Relaxed crystal structures

YAsO (P4/nmm), relaxed in r2SCAN:
{"group": "P4/nmm", "origin": 2, "cell": {"a": 3.905, "c": 7.22}, "sites": [["Y", "2c", 0.25, 0.25, 0.1486], ["O", "2a", 0.75, 0.25, 0], ["As", "2c", 0.25, 0.25, 0.5479]]}

Y2BiO (P4/nmm), relaxed in r2SCAN:
{"group": "P4/nmm", "origin": 2, "cell": {"a": 4.494, "c": 8.851}, "sites": [["Y", "2a", 0.75, 0.25, 0], ["Y", "2c", 0.25, 0.25, 0.3383], ["O", "2c", 0.25, 0.25, 0.074], ["Bi", "2c", 0.25, 0.25, 0.6987]]}

KIr3O6 (P63/m), relaxed in r2SCAN:
{"group": "P6_3/m", "cell": {"a": 5.417, "c": 12.68}, "sites": [["K", "2c", "1/3", "2/3", 0.25], ["Ir", "2b", 0, 0, 0], ["Ir", "4f", "1/3", "2/3", -0.0036], ["O", "12i", 0.33, -0.0062, 0.073]]}

Y3Ir4Pb2 (I4/mmm), relaxed in r2SCAN:
{"group": "I4/mmm", "cell": {"a": 3.359, "c": 34.18}, "sites": [["Y", "2a", 0, 0, 0], ["Y", "4e", 0, 0, 0.1027], ["Ir", "4e", 0, 0, 0.4492], ["Ir", "4e", 0, 0, 0.3465], ["Pb", "4e", 0, 0, 0.2041]]}

Y3Ir4Tl2 (I4/mmm), relaxed in r2SCAN:
{"group": "I4/mmm", "cell": {"a": 3.337, "c": 33.783}, "sites": [["Y", "2a", 0, 0, 0], ["Y", "4e", 0, 0, 0.1056], ["Ir", "4e", 0, 0, 0.448], ["Ir", "4e", 0, 0, 0.3445], ["Tl", "4e", 0, 0, 0.2094]]}

Y2IrGe6 (Cmce), relaxed in r2SCAN:
{"group": "Cmce", "cell": {"a": 8.09, "b": 7.979, "c": 22.067}, "sites": [["Y", "16g", 0.2496, 0.3768, 0.0843], ["Ir", "8f", 0, 0.1253, 0.1392], ["Ge", "16g", 0.2736, 0.1259, 0.1939], ["Ge", "8f", 0, 0.1205, 0.4623], ["Ge", "8f", 0, 0.127, 0.0309], ["Ge", "8f", 0, 0.4003, 0.1939], ["Ge", "8f", 0, 0.3508, 0.3064]]}

Y3Bi2O (P4/nmm), relaxed in r2SCAN:
{"group": "P4/nmm", "origin": 2, "cell": {"a": 4.491, "c": 15.175}, "sites": [["Y", "2a", 0.75, 0.25, 0], ["Y", "2c", 0.25, 0.25, 0.1966], ["Y", "2c", 0.25, 0.25, 0.6049], ["O", "2c", 0.25, 0.25, 0.0432], ["Bi", "2c", 0.25, 0.25, 0.399], ["Bi", "2c", 0.25, 0.25, 0.8222]]}

Y3As2O (P4/nmm), relaxed in r2SCAN:
{"group": "P4/nmm", "origin": 2, "cell": {"a": 4.258, "c": 14.345}, "sites": [["Y", "2a", 0.75, 0.25, 0], ["Y", "2c", 0.25, 0.25, 0.2102], ["Y", "2c", 0.25, 0.25, 0.6014], ["O", "2c", 0.25, 0.25, 0.0503], ["As", "2c", 0.25, 0.25, 0.4032], ["As", "2c", 0.25, 0.25, 0.8202]]}

Y4Sb3O (P4/nmm), relaxed in PBEsol:
{"group": "P4/nmm", "origin": 2, "cell": {"a": 4.373, "c": 20.899}, "sites": [["Y", "2a", 0.75, 0.25, 0], ["Y", "2c", 0.25, 0.25, 0.1419], ["Y", "2c", 0.25, 0.25, 0.4293], ["Y", "2c", 0.25, 0.25, 0.7189], ["O", "2c", 0.25, 0.25, 0.032], ["Sb", "2c", 0.25, 0.25, 0.2836], ["Sb", "2c", 0.25, 0.25, 0.5745], ["Sb", "2c", 0.25, 0.25, 0.8742]]}

Y4Sb3O (P4/nmm), relaxed in r2SCAN:
{"group": "P4/nmm", "origin": 2, "cell": {"a": 4.424, "c": 21.195}, "sites": [["Y", "2a", 0.75, 0.25, 0], ["Y", "2c", 0.25, 0.25, 0.1415], ["Y", "2c", 0.25, 0.25, 0.4289], ["Y", "2c", 0.25, 0.25, 0.718], ["O", "2c", 0.25, 0.25, 0.0319], ["Sb", "2c", 0.25, 0.25, 0.2827], ["Sb", "2c", 0.25, 0.25, 0.574], ["Sb", "2c", 0.25, 0.25, 0.8742]]}

Y4Sb3O (I-42d), relaxed in r2SCAN:
{"group": "I-42d", "cell": {"a": 10.178, "c": 8.168}, "sites": [["Y", "16e", 0.9558, 0.1736, 0.3345], ["Sb", "4a", 0, 0, 0], ["Sb", "8d", 0.7121, 0.25, 0.125], ["O", "4b", 0, 0, 0.5]]}

Y4Sb3O (C2/m), relaxed in r2SCAN:
{"group": "C2/m", "cell": {"a": 13.806, "b": 4.301, "c": 7.173, "beta": 101.74}, "sites": [["Y", "4i", 0.1027, 0, 0.3047], ["Y", "4i", 0.3731, 0, 0.1127], ["Sb", "4i", 0.7574, 0, 0.2702], ["Sb", "2d", 0, 0.5, 0.5], ["O", "2a", 0, 0, 0]]}
